Relaxed structures from a DFT study of an adatom of H on free-standing monolayer 1T-SnSe2

They can include metastable forms and reference structures, such as a clean host or a free molecule. Learned potentials proposed many of the starting structures, and made any amorphous part.

A slab (HSe72Sn36, charge +2, net moment 1 μB), relaxed in r2SCAN+rVV10:
109
Lattice="22.8928 0 0 -11.4464 19.8258 0 0 0 19" pbc="T T F"
Se 17.017 1.191 7.249
Se 13.301 1.115 7.416
Se 15.225 4.448 7.414
Se 19.095 4.395 7.43
Se 17.163 7.712 7.442
Se -3.811 11.016 7.447
Se -1.904 14.319 7.449
Se -0.003 17.632 7.446
Se 3.835 17.617 7.434
Se 21.048 1.025 7.543
Se 5.712 1.114 7.511
Se 9.514 1.118 7.475
Se 0.017 4.382 7.497
Se 3.815 4.398 7.52
Se 7.616 4.413 7.511
Se 11.419 4.424 7.469
Se -1.888 7.702 7.453
Se 1.925 7.697 7.488
Se 5.728 7.71 7.514
Se 9.526 7.722 7.511
Se 13.329 7.727 7.473
Se 0.02 11.006 7.455
Se 3.838 11.011 7.49
Se 7.639 11.022 7.52
Se 11.431 11.022 7.51
Se 15.247 11.019 7.474
Se -5.729 14.325 7.482
Se 1.927 14.31 7.456
Se 5.754 14.32 7.499
Se 13.345 14.332 7.537
Se -7.645 17.628 7.537
Se -3.824 17.637 7.475
Se 7.73 17.609 7.545
Se 1.901 1.089 7.551
Se 9.548 14.334 7.552
Se 11.444 17.627 7.64
Sn 18.838 0.141 8.71
Sn 11.422 0.004 9.031
Sn 15.192 0.006 8.967
Sn 13.328 3.322 9.018
Sn 17.132 3.366 8.964
Sn -3.813 6.621 9.005
Sn 15.248 6.631 9.028
Sn -5.715 9.918 9.023
Sn -1.903 9.92 9.025
Sn -3.805 13.214 9.036
Sn -0.002 13.214 9.028
Sn -1.906 16.516 9.027
Sn 1.9 16.517 9.009
Sn 3.854 0.003 9.116
Sn 7.639 0.002 9.073
Sn -1.905 3.312 9.053
Sn 1.926 3.311 9.117
Sn 5.735 3.313 9.113
Sn 9.531 3.313 9.075
Sn 0.005 6.614 9.058
Sn 3.824 6.614 9.095
Sn 7.631 6.611 9.098
Sn 11.437 6.615 9.074
Sn 1.91 9.914 9.057
Sn 5.725 9.906 9.095
Sn 9.539 9.902 9.113
Sn 13.359 9.909 9.071
Sn -7.613 13.206 9.071
Sn 3.815 13.214 9.06
Sn 7.636 13.202 9.118
Sn 11.465 13.186 9.116
Sn -5.702 16.515 9.071
Sn 5.72 16.519 9.057
Sn 0.074 0 9.196
Sn -9.5 16.502 9.151
Sn 9.578 16.462 9.197
Se 19.036 2.129 10.511
Se 15.274 2.199 10.539
Se 5.77 18.801 10.512
Se 11.461 2.197 10.621
Se -1.931 5.503 10.624
Se 13.369 5.502 10.619
Se 17.178 5.498 10.592
Se -3.809 8.802 10.606
Se -0.013 8.815 10.63
Se 15.288 8.804 10.628
Se -5.699 12.102 10.627
Se -1.9 12.113 10.611
Se 1.9 12.128 10.631
Se -3.79 15.409 10.629
Se 0.013 15.422 10.609
Se 3.81 15.446 10.627
Se -1.886 18.709 10.632
Se 1.922 18.726 10.596
Se -0.016 2.223 10.691
Se 3.826 2.204 10.691
Se 7.646 2.193 10.668
Se 1.893 5.519 10.668
Se 5.721 5.515 10.683
Se 9.547 5.505 10.663
Se 3.799 8.823 10.666
Se 7.626 8.813 10.683
Se 11.465 8.807 10.667
Se 5.708 12.125 10.67
Se 9.546 12.109 10.691
Se 13.386 12.096 10.67
Se -7.589 15.398 10.686
Se 7.608 15.427 10.692
Se 11.486 15.368 10.741
Se -9.472 18.72 10.741
Se -5.689 18.71 10.671
Se 9.623 18.679 10.908
H 10.666 18.078 11.751

A slab (HSe72Sn36, charge +1), relaxed in r2SCAN+rVV10:
109
Lattice="22.8928 0 0 -11.4464 19.8258 0 0 0 19" pbc="T T F"
Se 17.016 1.19 7.276
Se 13.304 1.112 7.441
Se 15.228 4.448 7.444
Se 21.04 1.024 7.548
Se 1.898 1.08 7.535
Se 5.72 1.101 7.495
Se 9.524 1.109 7.481
Se 0.006 4.381 7.489
Se 3.817 4.399 7.494
Se 7.627 4.412 7.497
Se 11.425 4.423 7.481
Se 19.087 4.396 7.453
Se -1.9 7.699 7.47
Se 1.914 7.701 7.481
Se 5.729 7.712 7.498
Se 9.535 7.718 7.511
Se 13.34 7.725 7.499
Se 17.166 7.708 7.478
Se -3.814 11.01 7.476
Se 0.01 11.01 7.471
Se 3.831 11.017 7.491
Se 7.641 11.02 7.519
Se 11.445 11.018 7.524
Se 15.257 11.015 7.505
Se -5.729 14.317 7.502
Se -1.902 14.316 7.472
Se 1.926 14.316 7.477
Se 5.751 14.324 7.509
Se -7.644 17.614 7.538
Se -3.818 17.622 7.488
Se 0.004 17.625 7.471
Se 3.833 17.617 7.459
Se 9.552 14.333 7.56
Se 13.351 14.327 7.552
Se 7.726 17.609 7.56
Se 11.442 17.62 7.645
Sn 18.839 0.137 8.729
Sn 15.19 0.002 8.991
Sn 13.329 3.32 9.032
Sn 17.132 3.366 8.991
Sn -3.812 6.617 9.043
Sn -1.901 9.912 9.047
Sn 0.004 13.213 9.048
Sn 1.902 16.515 9.045
Sn 3.854 0.001 9.092
Sn 7.638 -0.001 9.067
Sn 11.424 0.001 9.05
Sn -1.903 3.313 9.059
Sn 1.925 3.31 9.081
Sn 5.73 3.309 9.075
Sn 9.531 3.309 9.071
Sn 0.004 6.609 9.056
Sn 3.819 6.611 9.067
Sn 7.629 6.61 9.085
Sn 11.439 6.614 9.083
Sn 15.25 6.628 9.061
Sn -5.715 9.912 9.063
Sn 1.911 9.911 9.056
Sn 5.723 9.909 9.081
Sn 9.538 9.905 9.103
Sn 13.359 9.908 9.093
Sn -7.614 13.204 9.096
Sn -3.804 13.211 9.057
Sn 3.817 13.214 9.07
Sn 7.635 13.199 9.11
Sn 11.465 13.183 9.12
Sn -5.703 16.514 9.083
Sn -1.902 16.515 9.051
Sn 5.718 16.513 9.074
Sn 0.077 0 9.187
Sn -9.498 16.498 9.161
Sn 9.577 16.456 9.203
Se 19.045 2.125 10.525
Se 5.774 18.797 10.531
Se 7.634 2.199 10.65
Se 11.455 2.201 10.629
Se 15.274 2.196 10.562
Se -1.921 5.497 10.632
Se 1.9 5.509 10.645
Se 13.361 5.497 10.638
Se 17.177 5.493 10.619
Se -3.805 8.803 10.63
Se -0.002 8.807 10.63
Se 3.807 8.812 10.646
Se -1.897 12.11 10.629
Se 1.906 12.118 10.636
Se -3.794 15.41 10.643
Se 0.009 15.418 10.627
Se 3.814 15.439 10.643
Se -1.896 18.718 10.638
Se 1.92 18.728 10.617
Se -0.006 2.221 10.678
Se 3.823 2.204 10.661
Se 5.716 5.507 10.654
Se 9.538 5.503 10.658
Se 7.624 8.811 10.669
Se 11.452 8.806 10.673
Se 15.278 8.802 10.654
Se -5.699 12.104 10.651
Se 5.713 12.119 10.665
Se 9.541 12.108 10.69
Se 13.378 12.097 10.685
Se -7.589 15.401 10.696
Se 7.612 15.422 10.699
Se 11.486 15.367 10.746
Se -9.469 18.725 10.73
Se -5.695 18.719 10.662
Se 9.631 18.676 10.915
H 10.696 18.067 11.724

A slab (HSe72Sn36, charge +1), relaxed in r2SCAN+rVV10:
109
Lattice="22.8928 0 0 -11.4464 19.8258 0 0 0 19" pbc="T T F"
Se 9.539 14.136 7.274
Se 11.469 10.961 7.449
Se 5.719 1.104 7.517
Se 9.54 1.101 7.511
Se 13.361 1.104 7.518
Se 3.813 4.405 7.526
Se 7.631 4.397 7.512
Se 11.45 4.397 7.512
Se 15.267 4.405 7.526
Se -1.906 7.709 7.546
Se 1.905 7.709 7.532
Se 5.716 7.691 7.507
Se 9.54 7.68 7.487
Se 13.364 7.691 7.504
Se 17.176 7.709 7.53
Se -3.812 11.017 7.521
Se 0 11.017 7.522
Se 3.813 11.011 7.504
Se 7.61 10.961 7.451
Se 15.268 11.011 7.5
Se -5.721 14.327 7.503
Se -1.906 14.323 7.513
Se 1.909 14.327 7.506
Se 5.721 14.329 7.467
Se 13.359 14.329 7.464
Se -7.642 17.639 7.509
Se -3.818 17.627 7.509
Se 0.006 17.627 7.511
Se 3.829 17.638 7.512
Se 1.89 1.107 7.556
Se 17.19 1.106 7.557
Se -0.009 4.405 7.57
Se 19.089 4.405 7.569
Se 7.667 17.71 7.554
Se 11.413 17.711 7.552
Se 20.986 1.103 7.653
Sn 9.54 16.245 8.721
Sn 9.54 9.881 9.036
Sn 7.598 13.152 8.995
Sn 11.482 13.152 8.993
Sn 3.831 0.011 9.104
Sn 7.636 0.001 9.089
Sn 11.444 0.001 9.09
Sn 15.249 0.01 9.106
Sn 1.93 3.336 9.123
Sn 5.732 3.306 9.099
Sn 9.54 3.3 9.092
Sn 13.348 3.306 9.099
Sn 17.151 3.336 9.123
Sn -3.817 6.629 9.127
Sn 0.005 6.629 9.128
Sn 3.819 6.614 9.104
Sn 7.632 6.598 9.085
Sn 11.448 6.598 9.084
Sn 15.261 6.614 9.102
Sn -5.719 9.919 9.096
Sn -1.906 9.924 9.109
Sn 1.906 9.919 9.099
Sn 5.714 9.891 9.073
Sn 13.366 9.891 9.07
Sn -7.62 13.214 9.066
Sn -3.812 13.221 9.092
Sn -0.001 13.221 9.094
Sn 3.808 13.214 9.07
Sn -9.527 16.519 9.069
Sn -5.719 16.523 9.085
Sn -1.906 16.524 9.088
Sn 1.906 16.523 9.088
Sn 5.715 16.519 9.072
Sn 0.039 0.064 9.198
Sn 19.041 0.065 9.2
Sn -1.906 3.349 9.179
Se 7.723 15.429 10.527
Se 11.359 15.429 10.525
Se 7.641 8.819 10.643
Se 11.44 8.819 10.641
Se 5.741 12.126 10.633
Se 9.541 12.128 10.564
Se 13.34 12.126 10.63
Se 3.824 2.205 10.687
Se 7.633 2.198 10.672
Se 11.447 2.198 10.672
Se 15.257 2.206 10.688
Se -1.907 5.544 10.728
Se 1.921 5.528 10.7
Se 5.729 5.51 10.675
Se 9.541 5.507 10.665
Se 13.351 5.51 10.674
Se 17.159 5.529 10.699
Se -3.819 8.832 10.692
Se 0.005 8.832 10.693
Se 3.824 8.824 10.674
Se 15.256 8.824 10.671
Se -5.731 12.127 10.664
Se -1.907 12.129 10.678
Se 1.918 12.127 10.667
Se -7.651 15.413 10.652
Se -3.82 15.424 10.667
Se 0.007 15.424 10.668
Se 3.839 15.414 10.656
Se -9.529 18.705 10.692
Se -5.725 18.718 10.67
Se -1.907 18.722 10.668
Se 1.911 18.718 10.672
Se 5.717 18.706 10.694
Se 0.033 2.256 10.751
Se 19.047 2.256 10.751
Se 9.54 18.824 10.913
H 20.989 0.222 11.726

A slab (HSe72Sn36, charge +1), relaxed in r2SCAN+rVV10:
109
Lattice="22.8928 0 0 -11.4464 19.8258 0 0 0 19" pbc="T T F"
Se 20.839 1.19 7.584
Se 17.115 1.111 7.743
Se 19.046 4.452 7.75
Se 13.329 1.104 7.806
Se 0.02 4.399 7.793
Se 11.429 4.411 7.825
Se 15.233 4.424 7.784
Se -1.902 7.715 7.816
Se 1.92 7.703 7.834
Se 5.724 7.702 7.844
Se 9.533 7.711 7.836
Se 13.343 7.722 7.823
Se 17.158 7.732 7.811
Se -3.813 11.022 7.845
Se 0.006 11.013 7.838
Se 3.821 11.008 7.835
Se 7.636 11.014 7.835
Se 11.449 11.021 7.84
Se 15.261 11.027 7.846
Se 1.909 14.313 7.832
Se 5.733 14.311 7.818
Se 9.559 14.319 7.833
Se -0.007 17.619 7.84
Se 3.812 17.618 7.802
Se 7.645 17.614 7.775
Se 1.982 1.027 7.895
Se 5.707 1.084 7.907
Se 9.526 1.099 7.851
Se 3.825 4.386 7.855
Se 7.624 4.4 7.853
Se -5.72 14.335 7.895
Se -1.909 14.32 7.862
Se 13.365 14.341 7.888
Se -3.827 17.617 7.897
Se 11.545 17.601 7.873
Se -7.636 17.634 8.012
Sn 22.667 0.13 9.03
Sn 19.004 0.007 9.29
Sn 17.141 3.322 9.329
Sn 20.943 3.366 9.3
Sn 11.452 0 9.412
Sn 15.238 0.003 9.365
Sn 1.913 3.315 9.411
Sn 9.544 3.309 9.425
Sn 13.344 3.31 9.384
Sn -3.829 6.63 9.376
Sn 0.002 6.619 9.392
Sn 3.819 6.611 9.425
Sn 7.634 6.612 9.423
Sn 11.443 6.612 9.407
Sn 15.253 6.617 9.385
Sn -5.72 9.911 9.415
Sn -1.901 9.914 9.412
Sn 1.912 9.914 9.416
Sn 5.725 9.912 9.417
Sn 9.538 9.91 9.414
Sn 13.354 9.909 9.417
Sn -3.8 13.206 9.446
Sn 0.009 13.213 9.423
Sn 3.817 13.214 9.407
Sn 7.63 13.214 9.407
Sn 11.449 13.2 9.43
Sn -1.889 16.516 9.445
Sn 1.911 16.517 9.402
Sn 5.715 16.516 9.374
Sn 9.53 16.512 9.388
Sn 7.666 -0.002 9.461
Sn 5.741 3.311 9.451
Sn -7.612 13.192 9.451
Sn -5.683 16.5 9.519
Sn 13.38 16.456 9.541
Sn 3.891 0.006 9.569
Se 9.596 18.798 10.837
Se -0.042 2.115 10.85
Se 15.276 2.206 10.936
Se 19.086 2.196 10.863
Se -1.912 5.484 10.943
Se 17.172 5.494 10.941
Se 5.743 18.737 10.929
Se 3.797 2.227 11.048
Se 7.643 2.208 11.024
Se 11.46 2.205 10.986
Se 1.886 5.496 10.989
Se 5.718 5.512 11.011
Se 9.542 5.512 10.997
Se 13.36 5.505 10.969
Se -3.809 8.795 10.982
Se 0.002 8.8 10.987
Se 3.814 8.81 10.998
Se 7.631 8.816 10.997
Se 11.446 8.812 10.991
Se 15.265 8.802 10.984
Se -5.707 12.091 11.019
Se -1.891 12.102 11.007
Se 1.919 12.113 10.994
Se 5.727 12.124 10.988
Se 9.533 12.124 10.995
Se 13.353 12.109 11.011
Se 0.024 15.416 11.003
Se 3.829 15.427 10.974
Se 7.631 15.446 10.969
Se 11.415 15.428 11.025
Se -1.87 18.723 11.021
Se 1.931 18.727 10.974
Se -7.596 15.362 11.087
Se -3.776 15.398 11.053
Se -5.641 18.72 11.097
Se -9.192 18.523 11.416
H -10.445 19.299 11.369

A slab (HSe72Sn36, net moment 1 μB), relaxed in r2SCAN+rVV10:
109
Lattice="22.8928 0 0 -11.4464 19.8258 0 0 0 19" pbc="T T F"
Se 11.447 17.455 7.611
Se 5.701 1.122 7.837
Se 9.542 1.109 7.829
Se 13.354 1.109 7.83
Se 17.194 1.122 7.839
Se 7.625 4.402 7.835
Se 11.448 4.392 7.825
Se 15.27 4.402 7.835
Se 5.727 7.712 7.832
Se 9.53 7.702 7.817
Se 13.365 7.702 7.816
Se 17.168 7.711 7.831
Se -3.81 11.013 7.828
Se 0.001 11.007 7.84
Se 3.812 11.013 7.829
Se 7.624 10.989 7.806
Se 11.447 10.982 7.789
Se 15.271 10.989 7.806
Se -5.711 14.326 7.806
Se -1.912 14.331 7.822
Se 1.914 14.331 7.823
Se 5.713 14.326 7.807
Se 9.53 14.278 7.756
Se 13.365 14.277 7.756
Se -7.629 17.636 7.79
Se -3.816 17.624 7.819
Se 0.001 17.63 7.826
Se 3.818 17.624 7.82
Se 7.632 17.637 7.791
Se 1.9 1.205 7.877
Se 20.994 1.205 7.877
Se 3.796 4.395 7.878
Se 19.099 4.395 7.879
Se -1.887 7.712 7.869
Se 1.889 7.712 7.87
Se 0.001 4.39 7.99
Sn 11.448 19.582 9.061
Sn 11.448 13.185 9.341
Sn 9.51 16.459 9.312
Sn 13.385 16.459 9.311
Sn 7.632 0.001 9.409
Sn 11.447 0.002 9.407
Sn 15.262 0.001 9.41
Sn 5.738 3.314 9.429
Sn 9.543 3.304 9.407
Sn 13.352 3.304 9.408
Sn 17.157 3.315 9.43
Sn -3.828 6.637 9.433
Sn 3.83 6.637 9.434
Sn 7.636 6.61 9.409
Sn 11.448 6.604 9.399
Sn 15.259 6.61 9.408
Sn -5.723 9.917 9.401
Sn -1.909 9.931 9.422
Sn 1.912 9.931 9.423
Sn 5.726 9.917 9.402
Sn 9.539 9.901 9.385
Sn 13.356 9.902 9.385
Sn -7.621 13.197 9.375
Sn -3.813 13.223 9.397
Sn 0.001 13.227 9.406
Sn 3.815 13.222 9.397
Sn 7.623 13.197 9.376
Sn -5.714 16.518 9.383
Sn -1.905 16.525 9.402
Sn 1.907 16.525 9.402
Sn 5.716 16.518 9.384
Sn -7.621 19.822 9.404
Sn 7.624 19.822 9.406
Sn 1.955 3.361 9.531
Sn 20.94 3.36 9.532
Sn 0.001 6.653 9.492
Se 9.556 12.114 10.946
Se 13.34 12.114 10.946
Se -7.648 15.434 10.943
Se 7.651 15.434 10.944
Se 11.448 15.428 10.879
Se -9.604 18.713 10.868
Se 9.608 18.714 10.869
Se 3.827 2.184 11.028
Se 7.632 2.208 10.995
Se 11.448 2.201 10.986
Se 15.263 2.208 10.996
Se 19.068 2.185 11.029
Se 5.739 5.508 11.003
Se 9.535 5.5 10.984
Se 13.36 5.501 10.984
Se 17.157 5.508 11.003
Se -3.826 8.844 11
Se 3.829 8.845 11.001
Se 7.636 8.818 10.977
Se 11.448 8.822 10.967
Se 15.259 8.818 10.976
Se 0.001 8.858 11.027
Se -5.721 12.12 10.974
Se -1.918 12.13 10.989
Se 1.92 12.13 10.989
Se 5.723 12.121 10.974
Se -3.822 15.427 10.973
Se 0.001 15.436 10.983
Se 3.824 15.427 10.974
Se -5.749 18.706 10.98
Se -1.904 18.719 10.985
Se 1.906 18.719 10.985
Se 5.751 18.706 10.981
Se -1.927 5.568 11.07
Se 1.93 5.568 11.07
H 0.005 1.12 11.316
Se 0.002 2.595 11.389

A slab (HSe72Sn36, net moment 1 μB), relaxed in r2SCAN+rVV10:
109
Lattice="22.8928 0 0 -11.4464 19.8258 0 0 0 19" pbc="T T F"
Se 9.54 14.133 7.292
Se 11.477 10.962 7.45
Se 5.717 1.08 7.52
Se 9.54 1.087 7.511
Se 13.363 1.08 7.518
Se 3.805 4.399 7.522
Se 7.636 4.389 7.505
Se 11.444 4.389 7.504
Se 15.276 4.4 7.52
Se -1.906 7.698 7.541
Se 1.904 7.69 7.526
Se 5.716 7.681 7.5
Se 9.54 7.662 7.48
Se 13.364 7.682 7.498
Se 17.177 7.69 7.524
Se -3.804 11.013 7.518
Se -0.008 11.013 7.518
Se 3.82 11.008 7.501
Se 7.603 10.962 7.45
Se 15.261 11.009 7.5
Se -5.722 14.317 7.509
Se -1.906 14.304 7.515
Se 1.91 14.316 7.509
Se 5.722 14.305 7.473
Se 13.359 14.305 7.473
Se -7.634 17.634 7.52
Se -3.826 17.62 7.515
Se 0.014 17.62 7.514
Se 3.822 17.633 7.519
Se 1.892 1.094 7.562
Se 17.189 1.094 7.561
Se 0 4.399 7.567
Se 19.082 4.399 7.566
Se 7.678 17.709 7.563
Se 11.404 17.707 7.561
Se 20.986 1.079 7.658
Sn 9.541 16.238 8.748
Sn 9.54 9.872 9.035
Sn 7.598 13.143 9.006
Sn 11.483 13.143 9.005
Sn 3.83 -0.002 9.114
Sn 15.25 -0.002 9.112
Sn 1.929 3.324 9.123
Sn 5.731 3.295 9.097
Sn 9.54 3.289 9.086
Sn 13.35 3.295 9.094
Sn 17.152 3.325 9.121
Sn -3.817 6.617 9.122
Sn 0.005 6.617 9.123
Sn 3.819 6.603 9.097
Sn 7.632 6.588 9.076
Sn 11.448 6.588 9.075
Sn 15.261 6.603 9.095
Sn -5.72 9.909 9.093
Sn -1.906 9.913 9.104
Sn 1.908 9.909 9.094
Sn 5.715 9.881 9.069
Sn 13.365 9.881 9.068
Sn -7.621 13.204 9.072
Sn -3.812 13.21 9.093
Sn 0 13.21 9.094
Sn 3.81 13.205 9.072
Sn -9.531 16.508 9.085
Sn -5.722 16.512 9.094
Sn -1.906 16.513 9.093
Sn 1.91 16.512 9.093
Sn 5.719 16.509 9.085
Sn -3.811 19.815 9.092
Sn -0.001 19.815 9.091
Sn 0.042 0.051 9.202
Sn 19.038 0.052 9.205
Sn -1.906 3.337 9.181
Se 7.73 15.404 10.548
Se 11.351 15.404 10.548
Se 7.632 8.799 10.639
Se 11.449 8.798 10.638
Se 5.738 12.111 10.636
Se 9.54 12.122 10.572
Se 13.343 12.11 10.636
Se 3.818 2.192 10.691
Se 7.642 2.185 10.671
Se 11.439 2.185 10.67
Se 15.262 2.193 10.688
Se -1.906 5.546 10.726
Se 1.921 5.519 10.696
Se 5.731 5.509 10.669
Se 9.541 5.497 10.656
Se 13.35 5.509 10.667
Se 17.159 5.519 10.695
Se -3.812 8.815 10.687
Se -0.001 8.815 10.688
Se 3.832 8.805 10.67
Se 15.249 8.805 10.668
Se -5.73 12.123 10.667
Se -1.906 12.116 10.676
Se 1.918 12.123 10.667
Se -7.64 15.394 10.665
Se -3.826 15.407 10.672
Se 0.014 15.407 10.672
Se 3.828 15.395 10.664
Se -9.528 18.712 10.708
Se -5.721 18.709 10.678
Se -1.906 18.722 10.671
Se 1.909 18.709 10.676
Se 5.714 18.713 10.708
Se 0.041 2.238 10.756
Se 19.039 2.24 10.756
Se 9.54 18.814 10.924
H 20.996 0.232 11.708

A slab (HSe72Sn36, net moment 1 μB), relaxed in r2SCAN+rVV10:
109
Lattice="22.8928 0 0 -11.4464 19.8258 0 0 0 19" pbc="T T F"
Se 9.539 14.17 7.336
Se 5.719 1.107 7.532
Se 9.54 1.098 7.526
Se 13.36 1.107 7.533
Se 3.823 4.42 7.529
Se 7.624 4.409 7.518
Se 11.455 4.409 7.518
Se 15.256 4.42 7.53
Se -1.907 7.711 7.549
Se 1.904 7.719 7.536
Se 5.716 7.699 7.514
Se 9.54 7.693 7.498
Se 13.363 7.699 7.514
Se 17.174 7.718 7.537
Se -3.819 11.032 7.534
Se 0.005 11.032 7.534
Se 3.804 11.028 7.517
Se 7.622 10.987 7.473
Se 11.457 10.987 7.473
Se 15.274 11.028 7.518
Se -5.722 14.325 7.527
Se -1.907 14.332 7.535
Se 1.908 14.325 7.527
Se 5.721 14.335 7.497
Se 13.358 14.335 7.497
Se -7.652 17.647 7.535
Se -3.811 17.636 7.532
Se -0.002 17.636 7.532
Se 3.838 17.647 7.537
Se 1.892 1.105 7.566
Se 17.187 1.104 7.567
Se -0.019 4.418 7.57
Se 19.097 4.418 7.57
Se 7.636 17.723 7.568
Se 11.442 17.723 7.568
Se 20.986 1.105 7.661
Sn 9.539 16.29 8.798
Sn 7.601 13.171 9.032
Sn 11.478 13.171 9.032
Sn 3.83 0.017 9.123
Sn 7.635 0.008 9.108
Sn 11.444 0.008 9.108
Sn 15.249 0.017 9.124
Sn 1.928 3.34 9.125
Sn 5.73 3.314 9.106
Sn 9.539 3.309 9.1
Sn 13.349 3.314 9.107
Sn 17.151 3.34 9.126
Sn -3.818 6.634 9.129
Sn 0.004 6.634 9.129
Sn 3.819 6.621 9.106
Sn 7.631 6.608 9.09
Sn 11.447 6.608 9.091
Sn 15.26 6.621 9.107
Sn -5.721 9.927 9.109
Sn -1.907 9.93 9.118
Sn 1.907 9.927 9.108
Sn 5.715 9.903 9.087
Sn 9.539 9.895 9.055
Sn 13.364 9.904 9.087
Sn -7.623 13.223 9.092
Sn -3.813 13.229 9.112
Sn -0.001 13.229 9.112
Sn 3.809 13.223 9.092
Sn -9.531 16.526 9.103
Sn -5.723 16.531 9.111
Sn -1.907 16.531 9.112
Sn 1.909 16.531 9.112
Sn 5.718 16.526 9.105
Sn 0.041 0.063 9.202
Sn 19.038 0.062 9.203
Sn -1.907 3.353 9.183
Se 9.539 12.131 10.598
Se 7.686 15.415 10.585
Se 11.393 15.416 10.584
Se 3.832 2.213 10.698
Se 7.627 2.206 10.683
Se 11.452 2.206 10.684
Se 15.247 2.213 10.699
Se 1.92 5.54 10.701
Se 5.728 5.519 10.678
Se 9.539 5.524 10.671
Se 13.35 5.519 10.679
Se 17.159 5.54 10.702
Se -1.907 5.553 10.729
Se -3.825 8.831 10.699
Se 0.012 8.831 10.699
Se 3.814 8.821 10.683
Se 7.646 8.817 10.656
Se 11.432 8.817 10.656
Se 15.265 8.821 10.684
Se -5.73 12.131 10.684
Se -1.907 12.139 10.693
Se 1.916 12.13 10.684
Se 5.738 12.134 10.656
Se 13.341 12.135 10.656
Se -7.656 15.416 10.683
Se -3.813 15.426 10.69
Se -0.002 15.426 10.691
Se 3.842 15.415 10.684
Se -9.527 18.724 10.715
Se -5.723 18.74 10.694
Se -1.907 18.733 10.687
Se 1.909 18.74 10.694
Se 5.714 18.724 10.716
Se 0.02 2.258 10.757
Se 19.06 2.259 10.758
Se 9.54 18.826 10.923
H 20.984 0.275 11.664

A slab (HSe72Sn36, net moment 1 μB), relaxed in r2SCAN+rVV10:
109
Lattice="22.8928 0 0 -11.4464 19.8258 0 0 0 19" pbc="T T F"
Se 17.011 1.193 7.301
Se 5.73 1.093 7.526
Se 9.525 1.109 7.526
Se 13.301 1.101 7.479
Se 0.018 4.392 7.517
Se 3.81 4.406 7.527
Se 7.637 4.413 7.534
Se 11.415 4.424 7.519
Se 19.071 4.41 7.48
Se 15.236 4.452 7.477
Se -1.901 7.703 7.511
Se 1.913 7.694 7.519
Se 5.727 7.709 7.53
Se 9.536 7.703 7.536
Se 13.341 7.72 7.526
Se 17.169 7.7 7.512
Se -3.801 11.014 7.515
Se 0 11.016 7.515
Se 3.833 11.019 7.522
Se 7.628 11.02 7.532
Se 11.457 11.014 7.531
Se 15.255 11.017 7.528
Se -5.721 14.317 7.531
Se -1.9 14.307 7.516
Se 1.918 14.317 7.515
Se 5.744 14.31 7.522
Se -3.82 17.628 7.526
Se 0.01 17.629 7.515
Se 3.81 17.626 7.483
Se 21.045 1.016 7.551
Se 1.905 1.086 7.55
Se 9.55 14.328 7.556
Se 13.36 14.314 7.555
Se -7.624 17.619 7.552
Se 7.734 17.613 7.555
Se 11.435 17.628 7.641
Sn 18.843 0.136 8.743
Sn 15.191 0.002 9.022
Sn 17.133 3.366 9.021
Sn 3.854 0 9.112
Sn 7.638 -0.001 9.108
Sn 11.425 0.002 9.096
Sn -1.905 3.309 9.081
Sn 1.924 3.31 9.108
Sn 5.729 3.308 9.111
Sn 9.531 3.308 9.114
Sn 13.33 3.319 9.072
Sn -3.812 6.616 9.079
Sn 0.002 6.607 9.094
Sn 3.819 6.61 9.103
Sn 7.628 6.61 9.117
Sn 11.44 6.614 9.114
Sn 15.25 6.627 9.094
Sn -5.715 9.911 9.096
Sn -1.902 9.912 9.092
Sn 1.911 9.911 9.097
Sn 5.723 9.91 9.106
Sn 9.538 9.906 9.116
Sn 13.359 9.908 9.111
Sn -7.614 13.204 9.113
Sn -3.804 13.211 9.097
Sn 0.004 13.213 9.094
Sn 3.818 13.216 9.099
Sn 7.634 13.201 9.115
Sn 11.465 13.184 9.118
Sn -5.703 16.514 9.111
Sn -1.901 16.516 9.097
Sn 1.904 16.515 9.083
Sn 5.721 16.517 9.086
Sn 0.075 0.003 9.188
Sn -9.5 16.499 9.163
Sn 9.574 16.456 9.192
Se 19.032 2.116 10.55
Se 15.286 2.19 10.596
Se 5.777 18.809 10.552
Se 0.007 2.207 10.698
Se 3.812 2.198 10.689
Se 7.64 2.195 10.691
Se 11.446 2.199 10.675
Se -1.922 5.503 10.666
Se 1.902 5.505 10.679
Se 5.716 5.517 10.69
Se 9.539 5.507 10.693
Se 13.358 5.511 10.674
Se 17.176 5.492 10.652
Se -3.801 8.797 10.67
Se -0.009 8.801 10.673
Se 3.82 8.807 10.681
Se 7.619 8.811 10.693
Se 11.458 8.807 10.694
Se 15.264 8.802 10.684
Se -5.708 12.114 10.682
Se -1.899 12.11 10.673
Se 1.912 12.128 10.675
Se 5.721 12.121 10.685
Se 9.542 12.122 10.695
Se 13.372 12.101 10.695
Se -7.588 15.396 10.712
Se -3.807 15.409 10.682
Se 0.02 15.415 10.672
Se 3.812 15.436 10.671
Se 7.632 15.414 10.704
Se 11.47 15.365 10.743
Se -9.478 18.733 10.739
Se -5.702 18.718 10.692
Se -1.9 18.729 10.684
Se 1.925 18.728 10.655
Se 9.63 18.672 10.913
H 10.705 18.051 11.699
